Relaxed structures: Fd-3m LaPt2(110) on F-43m AlAs(110)

1 cell of LaPt2(110) on 2 of AlAs(110), with [1-10] along [001]; the film is strained by +2.7% and +2.7% in the plane and −2.1% along its normal. The learned potential PET-MAD placed the film on the substrate, for up to three pairs of terminations. DFT then relaxed up to 6 Å on each side of the interface, with the rest of the substrate held and the rest of the film rigid, and the same atoms of each slab alone.

The interface (18 Al, 18 As, 10 La and 20 Pt atoms), relaxed in r2SCAN+rVV10:
66
Lattice="0 5.6672 0 -8.0146 0 0 0 0 43.2" pbc="T T F"
As -6.015 4.08 6.642
As -2.008 4.08 6.642
Al -4.011 5.238 7.321
Al -0.003 5.238 7.321
Al -6.01 2.849 8.764
Al -2.003 2.849 8.764
As -4.008 1.425 8.877
As -0.001 1.425 8.877
As -6.01 4.222 10.841
As -2.003 4.222 10.841
Al -8.013 5.653 10.88
Al -4.006 5.653 10.88
As -4.007 1.417 12.863
As 0 1.417 12.863
Al -6.011 2.834 12.863
Al -2.004 2.834 12.863
Al -4.007 0 14.867
Al 0 0 14.867
As -6.011 4.25 14.867
As -2.004 4.25 14.867
As -4.007 1.417 16.87
As 0 1.417 16.87
Al -6.011 2.834 16.87
Al -2.004 2.834 16.87
As -2.008 4.259 18.841
Al -4.008 0.005 18.874
As -6.003 4.248 18.87
Al -8.009 5.662 18.897
Al -1.978 2.821 20.806
As -4.022 1.431 20.911
As -0.016 1.356 20.941
Al -6.092 2.809 20.853
Al -3.853 5.32 22.59
As -1.524 4.159 22.784
As -6.001 4.155 22.882
Al -7.832 0.41 23.295
Pt -6.603 2.431 24.515
La -3.404 2.518 24.566
Pt -2.637 5.43 24.655
Pt -0.48 1.073 25.777
La -5.607 5.383 25.788
Pt -0.692 3.946 26.012
Pt -2.754 0.055 27.215
Pt -6.678 2.61 27.214
La -1.951 2.733 28.266
La -7.826 5.509 28.518
Pt -4.769 1.274 28.615
Pt -4.775 4.116 28.553
Pt -6.754 2.683 29.858
Pt -2.748 5.521 29.855
Pt -0.748 1.273 31.208
La -3.777 2.687 31.209
Pt -0.741 4.105 31.206
La -5.727 5.523 31.208
Pt -6.72 2.687 32.566
Pt -2.78 5.519 32.567
La -1.74 2.691 33.74
La -7.764 5.525 33.743
Pt -4.757 1.269 33.925
Pt -4.749 4.104 33.924
Pt -6.506 2.691 35.501
Pt -3.004 5.525 35.505
Pt -0.748 1.276 36.117
Pt -0.745 4.109 36.117
La -3.579 2.704 36.555
La -5.935 5.534 36.558

The strained slab of Fd-3m LaPt2(110) alone (10 La and 20 Pt atoms), relaxed in r2SCAN+rVV10:
30
Lattice="0 5.6672 0 -8.0146 0 0 0 0 25.6" pbc="T T F"
La -3.029 2.615 6.789
Pt -2.647 5.45 6.897
Pt -5.825 2.613 7.068
La -5.453 5.451 7.999
Pt -0.661 1.209 8.353
Pt -0.668 4.042 8.354
Pt -6.681 2.631 9.529
Pt -2.77 5.466 9.512
La -1.933 2.63 10.651
La -7.744 5.463 10.82
Pt -4.783 1.209 10.895
Pt -4.782 4.053 10.896
Pt -6.781 2.63 12.169
Pt -2.774 5.468 12.166
Pt -0.774 1.22 13.519
La -3.803 2.633 13.52
Pt -0.768 4.052 13.517
La -5.753 5.469 13.519
Pt -6.747 2.633 14.877
Pt -2.807 5.466 14.878
La -1.767 2.638 16.052
La -7.791 5.471 16.054
Pt -4.783 1.216 16.235
Pt -4.776 4.05 16.235
Pt -6.533 2.638 17.812
Pt -3.03 5.472 17.816
Pt -0.774 1.222 18.427
Pt -0.772 4.056 18.428
La -3.606 2.651 18.866
La -5.962 5.48 18.869

The interface (18 Al, 18 As, 10 La and 20 Pt atoms), relaxed in r2SCAN+rVV10:
66
Lattice="0 5.6672 0 -8.0146 0 0 0 0 44.8" pbc="T T F"
As -6.015 4.08 6.95
As -2.008 4.08 6.95
Al -4.011 5.238 7.629
Al -0.003 5.238 7.629
Al -6.01 2.849 9.072
Al -2.003 2.849 9.072
As -4.008 1.425 9.185
As -0.001 1.425 9.185
As -6.01 4.222 11.148
As -2.003 4.222 11.148
Al -8.013 5.653 11.188
Al -4.006 5.653 11.188
As -4.007 1.417 13.171
As 0 1.417 13.171
Al -6.011 2.834 13.171
Al -2.004 2.834 13.171
Al -4.007 0 15.174
Al 0 0 15.174
As -6.011 4.25 15.174
As -2.004 4.25 15.174
As -4.007 1.417 17.178
As 0 1.417 17.178
Al -6.011 2.834 17.178
Al -2.004 2.834 17.178
As -1.992 4.273 19.15
Al -4.026 5.605 19.117
As -6.078 4.271 19.184
Al -0.041 0.091 19.278
As -4 1.431 21.02
Al -6.103 2.737 21.096
Al -1.963 2.871 21.127
As -0.067 1.33 21.433
Al -4.359 0.115 23.021
As -5.753 3.727 23.29
As -2.139 4.244 23.269
Al -7.919 4.365 24.347
La -1.63 1.453 24.374
Pt -4.957 1.657 24.752
La -4.016 4.293 25.902
Pt -7.145 0.191 26.051
Pt -7.093 2.868 26.09
Pt -1.227 4.332 27.12
Pt -5.101 1.35 27.346
La -0.493 1.502 28.323
Pt -3.228 2.922 28.64
La -6.291 4.311 28.619
Pt -3.213 0.052 28.69
Pt -1.167 4.319 29.884
Pt -5.228 1.527 29.956
Pt -7.228 0.082 31.262
La -2.242 1.495 31.262
Pt -7.221 2.914 31.26
La -4.192 4.332 31.261
Pt -5.22 1.496 32.608
Pt -1.212 4.325 32.611
La -6.211 4.334 33.845
La -0.239 1.501 33.851
Pt -3.204 0.075 33.962
Pt -3.198 2.916 33.963
Pt -5.158 1.496 35.255
Pt -1.469 4.335 35.551
Pt -7.254 0.068 36.253
Pt -7.246 2.939 36.252
La -1.991 1.512 36.782
La -4.454 4.348 36.874
Pt -4.632 1.519 37.805

The strained slab of Fd-3m LaPt2(110) alone (10 La and 20 Pt atoms), relaxed in r2SCAN+rVV10:
30
Lattice="0 5.6672 0 -8.0146 0 0 0 0 26.88" pbc="T T F"
Pt -4.69 1.531 6.906
La -4.501 4.356 7.918
La -2.122 1.524 7.96
Pt -7.356 0.068 8.425
Pt -7.342 2.953 8.424
Pt -1.561 4.339 9.142
Pt -5.291 1.502 9.46
Pt -3.317 0.08 10.726
Pt -3.314 2.921 10.726
La -0.32 1.501 10.828
La -6.302 4.335 10.821
Pt -1.278 4.335 12.015
Pt -5.28 1.5 12.106
Pt -7.311 0.087 13.427
La -2.326 1.5 13.428
Pt -7.305 2.919 13.425
La -4.276 4.336 13.427
Pt -5.304 1.501 14.774
Pt -1.296 4.33 14.776
La -0.323 1.505 16.017
La -6.294 4.339 16.011
Pt -3.288 0.08 16.127
Pt -3.281 2.92 16.129
Pt -5.242 1.501 17.421
Pt -1.552 4.34 17.717
Pt -7.338 0.072 18.419
Pt -7.33 2.943 18.418
La -2.075 1.517 18.948
La -4.537 4.353 19.039
Pt -4.715 1.524 19.971

The interface (18 Al, 18 As, 10 La and 20 Pt atoms), relaxed in r2SCAN+rVV10:
66
Lattice="0 5.6672 0 -8.0146 0 0 0 0 43.2" pbc="T T F"
As -6.015 4.08 6.566
As -2.008 4.08 6.566
Al -4.011 5.238 7.246
Al -0.003 5.238 7.246
Al -6.01 2.849 8.688
Al -2.003 2.849 8.688
As -4.008 1.425 8.802
As -0.001 1.425 8.802
As -6.01 4.222 10.765
As -2.003 4.222 10.765
Al -8.013 5.653 10.805
Al -4.006 5.653 10.805
As -4.007 1.417 12.787
As 0 1.417 12.787
Al -6.011 2.834 12.787
Al -2.004 2.834 12.787
Al -4.007 0 14.791
Al 0 0 14.791
As -6.011 4.25 14.791
As -2.004 4.25 14.791
As -4.007 1.417 16.795
As 0 1.417 16.795
Al -6.011 2.834 16.795
Al -2.004 2.834 16.795
As -6.035 4.303 18.724
Al -4.019 0.039 18.833
As -2.025 4.283 18.757
Al -0.034 0.018 18.859
Al -5.991 2.765 20.58
Al -2.027 2.825 20.694
As -3.998 1.363 20.884
As -0.022 1.376 20.959
As -5.962 4.181 22.546
As -1.57 4.138 22.739
Al -0.875 0.905 23.414
La -5.27 1.222 23.671
Al -3.876 4.041 23.657
Pt -2.341 2.478 24.656
La -7.501 3.889 25.005
Pt -2.583 5.504 25.084
Pt -0.158 1.027 25.869
Pt -4.57 3.825 26.095
La -3.73 1.087 27.322
Pt -6.519 2.458 27.51
La -1.661 3.89 27.532
Pt -6.517 5.306 27.529
Pt -0.592 1.064 28.685
Pt -4.548 3.902 28.818
La -5.57 1.059 30.108
Pt -2.534 2.478 30.105
La -7.52 3.895 30.107
Pt -2.54 5.313 30.107
Pt -0.533 1.06 31.453
Pt -4.54 3.889 31.456
La -3.598 1.065 32.822
Pt -6.543 2.477 32.785
La -1.49 3.898 32.821
Pt -6.546 5.31 32.786
Pt -0.492 1.06 34.087
Pt -4.584 3.89 34.091
Pt -2.538 2.483 35.299
Pt -2.545 5.318 35.297
La -5.357 1.08 36.031
La -7.761 3.913 36.03
Pt -0.265 1.08 36.645
Pt -4.843 3.916 36.647

The strained slab of Fd-3m LaPt2(110) alone (10 La and 20 Pt atoms), relaxed in r2SCAN+rVV10:
30
Lattice="0 5.6672 0 -8.0146 0 0 0 0 25.6" pbc="T T F"
La -5.38 1.065 6.928
La -7.831 3.899 6.927
Pt -2.595 2.479 7.294
Pt -2.6 5.313 7.294
Pt -0.379 1.059 7.973
Pt -4.816 3.893 7.973
Pt -6.604 2.475 9.494
Pt -6.605 5.309 9.494
La -3.583 1.059 9.689
La -1.612 3.893 9.689
Pt -0.559 1.059 10.842
Pt -4.637 3.892 10.844
La -5.63 1.058 12.208
Pt -2.594 2.476 12.205
La -7.58 3.894 12.207
Pt -2.6 5.312 12.207
Pt -0.593 1.058 13.554
Pt -4.6 3.888 13.556
La -3.658 1.063 14.922
Pt -6.603 2.476 14.886
La -1.55 3.896 14.921
Pt -6.606 5.309 14.886
Pt -0.552 1.058 16.188
Pt -4.644 3.889 16.191
Pt -2.598 2.481 17.399
Pt -2.604 5.316 17.397
La -5.417 1.079 18.131
La -7.821 3.912 18.131
Pt -0.325 1.079 18.745
Pt -4.903 3.915 18.747
